Relaxed structures: Im-3m Li(110) on Fddd BaAu2P4(011)

18 cells of Li(110) on 2 of BaAu2P4(011), with [1-1-3] along [01-1]; the film is strained by +3.2% and −2.9% in the plane and −0.8% along its normal. The learned potential PET-MAD placed the film on the substrate, for up to three pairs of terminations. DFT then relaxed up to 6 Å on each side of the interface, with the rest of the substrate held and the rest of the film rigid, and the same atoms of each slab alone.

The interface (Au48Ba24Li90P96), relaxed in r2SCAN+rVV10:
258
Lattice="0 11.8011 0 -13.0354 0 0 0 0 48" pbc="T T F"
P -10.262 2.231 6.913
P -3.744 2.231 6.913
P -7.673 8.134 6.939
P -1.156 8.134 6.939
Au -8.414 0.844 7.218
Au -1.896 0.844 7.218
Au -9.519 6.734 7.22
Au -3.001 6.734 7.22
P -11.578 5.838 8.025
P -5.06 5.838 8.025
P -12.876 11.744 8.019
P -6.359 11.744 8.019
P -11.813 1.877 8.396
P -5.295 1.877 8.396
Ba -7.911 4.097 8.449
Ba -1.393 4.097 8.449
P -12.62 7.78 8.399
P -6.103 7.78 8.399
Ba -10.024 10.013 8.439
Ba -3.507 10.013 8.439
Au -9.891 1.496 9.731
Au -3.373 1.496 9.731
Au -8.04 7.4 9.722
Au -1.522 7.4 9.722
P -6.983 11.203 10.05
P -0.465 11.203 10.05
P -10.939 5.296 10.053
P -4.421 5.296 10.053
P -7.867 1.251 10.918
P -1.349 1.251 10.918
P -10.055 7.149 10.918
P -3.538 7.149 10.918
Au -13.01 5.11 11.217
Au -6.493 5.11 11.217
Au -11.434 11.011 11.22
Au -4.916 11.011 11.22
P -8.543 4.45 12.255
P -2.026 4.45 12.255
P -9.38 10.351 12.255
P -2.863 10.351 12.255
Ba -11.406 2.479 12.557
Ba -4.888 2.479 12.557
Ba -6.518 8.38 12.557
Ba 0 8.38 12.557
P -8.543 0.509 12.86
P -2.026 0.509 12.86
P -9.38 6.409 12.86
P -2.863 6.409 12.86
Au -11.406 5.79 13.904
Au -4.888 5.79 13.904
Au -6.518 11.69 13.904
Au 0 11.69 13.904
P -7.751 3.679 14.149
P -1.233 3.679 14.149
P -10.173 9.58 14.149
P -3.655 9.58 14.149
P -6.914 5.504 15.084
P -0.396 5.504 15.084
P -11.01 11.405 15.084
P -4.492 11.405 15.084
Au -9.777 3.394 15.33
Au -3.259 3.394 15.33
Au -8.147 9.295 15.33
Au -1.629 9.295 15.33
P -11.802 2.774 16.374
P -5.284 2.774 16.374
P -12.639 8.675 16.374
P -6.122 8.675 16.374
Ba -8.147 0.803 16.677
Ba -1.629 0.803 16.677
Ba -9.777 6.704 16.677
Ba -3.259 6.704 16.677
P -12.639 4.733 16.979
P -6.122 4.733 16.979
P -11.802 10.634 16.979
P -5.284 10.634 16.979
Au -8.147 4.114 18.023
Au -1.629 4.114 18.023
Au -9.777 10.014 18.023
Au -3.259 10.014 18.023
P -11.01 2.003 18.269
P -4.492 2.003 18.269
P -6.914 7.904 18.269
P -0.396 7.904 18.269
P -10.173 3.828 19.204
P -3.655 3.828 19.204
P -7.751 9.729 19.204
P -1.233 9.729 19.204
Au -6.518 1.718 19.449
Au 0 1.718 19.449
Au -11.406 7.618 19.449
Au -4.888 7.618 19.449
P -8.543 1.098 20.493
P -2.026 1.098 20.493
P -9.38 6.999 20.493
P -2.863 6.999 20.493
Ba -6.518 5.028 20.796
Ba 0 5.028 20.796
Ba -11.406 10.929 20.796
Ba -4.888 10.929 20.796
P -9.38 3.057 21.099
P -2.863 3.057 21.099
P -8.543 8.958 21.099
P -2.026 8.958 21.099
Au -11.406 2.437 22.143
Au -4.888 2.437 22.143
Au -6.518 8.338 22.143
Au 0 8.338 22.143
P -7.751 0.327 22.388
P -1.233 0.327 22.388
P -10.173 6.228 22.388
P -3.655 6.228 22.388
P -6.914 2.152 23.323
P -0.396 2.152 23.323
P -11.01 8.053 23.323
P -4.492 8.053 23.323
Au -9.777 0.042 23.569
Au -3.259 0.042 23.569
Au -8.147 5.942 23.569
Au -1.629 5.942 23.569
P -12.639 5.323 24.613
P -6.122 5.323 24.613
P -11.802 11.223 24.613
P -5.284 11.223 24.613
Ba -9.777 3.352 24.915
Ba -3.259 3.352 24.915
Ba -8.147 9.253 24.915
Ba -1.629 9.253 24.915
P -12.639 1.381 25.218
P -6.122 1.381 25.218
P -11.802 7.282 25.218
P -5.284 7.282 25.218
Au -8.196 0.679 26.221
Au -9.728 6.585 26.208
Au -1.67 0.714 26.259
Au -3.205 6.597 26.282
P -6.725 4.603 26.589
P -0.218 4.639 26.622
P -11.198 10.499 26.588
P -4.675 10.514 26.589
P -3.722 0.52 27.437
P -10.179 0.454 27.488
P -7.738 6.375 27.465
P -1.216 6.395 27.582
Au -4.64 4.436 27.757
Au -11.187 4.494 27.828
Au -6.743 10.363 27.801
Au -0.24 10.386 27.804
Ba -6.462 1.936 28.545
Ba -11.417 7.882 28.541
Ba -12.878 1.937 28.61
Ba -5.003 7.832 28.557
P -9.402 3.72 29.205
P -2.863 3.692 29.164
P -8.523 9.573 29.194
P -2.076 9.751 29.203
P -8.239 5.654 29.47
P -9.689 11.49 29.496
P -3.284 11.62 29.46
P -1.635 5.542 29.586
Au -6.151 4.859 30.316
Au -5.343 10.825 30.438
Au -12.349 5.302 30.54
Au -11.719 10.691 30.483
Li -2.553 1.749 30.83
Li -2.102 7.776 30.767
P -4.281 3.432 30.876
P -7.186 9.359 31.028
Li -7.882 0.035 31.137
P -10.61 3.47 31.108
P -0.79 9.735 31.052
Li -9.944 5.999 31.225
Li -3.794 5.73 31.284
Li -10.531 0.992 31.518
Li -8.161 3.388 31.473
Li -7.349 6.868 31.503
Li -9.583 9.429 31.648
Li -5.193 1.371 31.67
Li -12.323 7.874 31.744
Li -5.034 8.346 31.942
Li -3.094 10.72 31.86
Li -0.418 0.094 32.01
Li -12.878 2.893 31.96
Li -1.171 5.542 32.118
Li -5.721 4.322 32.827
Li -6.346 10.869 32.931
Li -11.409 5.082 33.138
Li -3.236 3.299 33.254
Li -9.853 2.79 33.605
Li -1.405 9.506 33.611
Li -11.571 10.303 33.682
Li -7.628 8.7 33.757
Li -7.003 2.059 33.985
Li -1.849 0.888 34.137
Li -8.317 5.349 34.078
Li -2.859 6.653 34.102
Li -10.202 7.74 34.079
Li -9.039 11.59 34.101
Li -4.487 0.425 34.221
Li -5.694 6.601 34.194
Li -12.135 1.306 34.282
Li -0.783 3.926 34.426
Li -13.014 7.128 34.36
Li -4.203 9.33 34.352
Li -10.567 0.434 36.488
Li -7.67 1.09 36.488
Li -4.773 1.745 36.488
Li -1.877 2.401 36.488
Li -12.015 3.056 36.488
Li -9.118 3.712 36.488
Li -6.222 4.368 36.488
Li -3.325 5.023 36.488
Li -0.428 5.679 36.488
Li -10.567 6.334 36.488
Li -7.67 6.99 36.488
Li -4.773 7.646 36.488
Li -1.877 8.301 36.488
Li -12.015 8.957 36.488
Li -9.118 9.613 36.488
Li -6.222 10.268 36.488
Li -3.325 10.924 36.488
Li -0.428 11.579 36.488
Li -5.497 0.112 38.882
Li -2.601 0.768 38.882
Li -12.739 1.423 38.882
Li -9.843 2.079 38.882
Li -6.946 2.735 38.882
Li -4.049 3.39 38.882
Li -1.152 4.046 38.882
Li -11.291 4.702 38.882
Li -8.394 5.357 38.882
Li -5.497 6.013 38.882
Li -2.601 6.668 38.882
Li -12.739 7.324 38.882
Li -9.843 7.98 38.882
Li -6.946 8.635 38.882
Li -4.049 9.291 38.882
Li -1.152 9.946 38.882
Li -11.291 10.602 38.882
Li -8.394 11.258 38.882
Li -10.581 0.452 41.218
Li -7.684 1.108 41.218
Li -4.787 1.763 41.218
Li -1.891 2.419 41.218
Li -12.029 3.074 41.218
Li -9.133 3.73 41.218
Li -6.236 4.386 41.218
Li -3.339 5.041 41.218
Li -0.442 5.697 41.218
Li -10.581 6.353 41.218
Li -7.684 7.008 41.218
Li -4.787 7.664 41.218
Li -1.891 8.319 41.218
Li -12.029 8.975 41.218
Li -9.133 9.631 41.218
Li -6.236 10.286 41.218
Li -3.339 10.942 41.218
Li -0.442 11.598 41.218

The strained slab of Im-3m Li(110) alone (Li90), relaxed in r2SCAN+rVV10:
90
Lattice="0 11.8011 0 -13.0354 0 0 0 0 23.04" pbc="T T F"
Li -10.593 0.419 6.794
Li -7.697 1.075 6.794
Li -4.8 1.73 6.794
Li -1.903 2.386 6.794
Li -12.042 3.042 6.794
Li -9.145 3.697 6.794
Li -6.248 4.353 6.794
Li -3.352 5.008 6.794
Li -0.455 5.664 6.794
Li -10.593 6.32 6.794
Li -7.697 6.975 6.794
Li -4.8 7.631 6.794
Li -1.903 8.287 6.794
Li -12.042 8.942 6.794
Li -9.145 9.598 6.794
Li -6.248 10.253 6.794
Li -3.352 10.909 6.794
Li -0.455 11.565 6.794
Li -5.51 0.079 9.129
Li -2.614 0.735 9.129
Li -12.752 1.39 9.129
Li -9.855 2.046 9.129
Li -6.959 2.702 9.129
Li -4.062 3.357 9.129
Li -1.165 4.013 9.129
Li -11.304 4.668 9.129
Li -8.407 5.324 9.129
Li -5.51 5.98 9.129
Li -2.614 6.635 9.129
Li -12.752 7.291 9.129
Li -9.855 7.947 9.129
Li -6.959 8.602 9.129
Li -4.062 9.258 9.129
Li -1.165 9.914 9.129
Li -11.304 10.569 9.129
Li -8.407 11.225 9.129
Li -10.578 0.4 11.516
Li -7.682 1.056 11.516
Li -4.785 1.711 11.516
Li -1.888 2.367 11.516
Li -12.027 3.022 11.516
Li -9.13 3.678 11.516
Li -6.233 4.334 11.516
Li -3.337 4.989 11.516
Li -0.44 5.645 11.516
Li -10.578 6.3 11.516
Li -7.682 6.956 11.516
Li -4.785 7.612 11.516
Li -1.888 8.267 11.516
Li -12.027 8.923 11.516
Li -9.13 9.579 11.516
Li -6.233 10.234 11.516
Li -3.337 10.89 11.516
Li -0.44 11.545 11.516
Li -5.509 0.078 13.91
Li -2.612 0.734 13.91
Li -12.751 1.389 13.91
Li -9.854 2.045 13.91
Li -6.957 2.701 13.91
Li -4.061 3.356 13.91
Li -1.164 4.012 13.91
Li -11.302 4.668 13.91
Li -8.406 5.323 13.91
Li -5.509 5.979 13.91
Li -2.612 6.634 13.91
Li -12.751 7.29 13.91
Li -9.854 7.946 13.91
Li -6.957 8.601 13.91
Li -4.061 9.257 13.91
Li -1.164 9.912 13.91
Li -11.302 10.568 13.91
Li -8.406 11.224 13.91
Li -10.592 0.418 16.246
Li -7.696 1.074 16.246
Li -4.799 1.729 16.246
Li -1.902 2.385 16.246
Li -12.041 3.04 16.246
Li -9.144 3.696 16.246
Li -6.247 4.352 16.246
Li -3.351 5.007 16.246
Li -0.454 5.663 16.246
Li -10.592 6.319 16.246
Li -7.696 6.974 16.246
Li -4.799 7.63 16.246
Li -1.902 8.285 16.246
Li -12.041 8.941 16.246
Li -9.144 9.597 16.246
Li -6.247 10.252 16.246
Li -3.351 10.908 16.246
Li -0.454 11.563 16.246
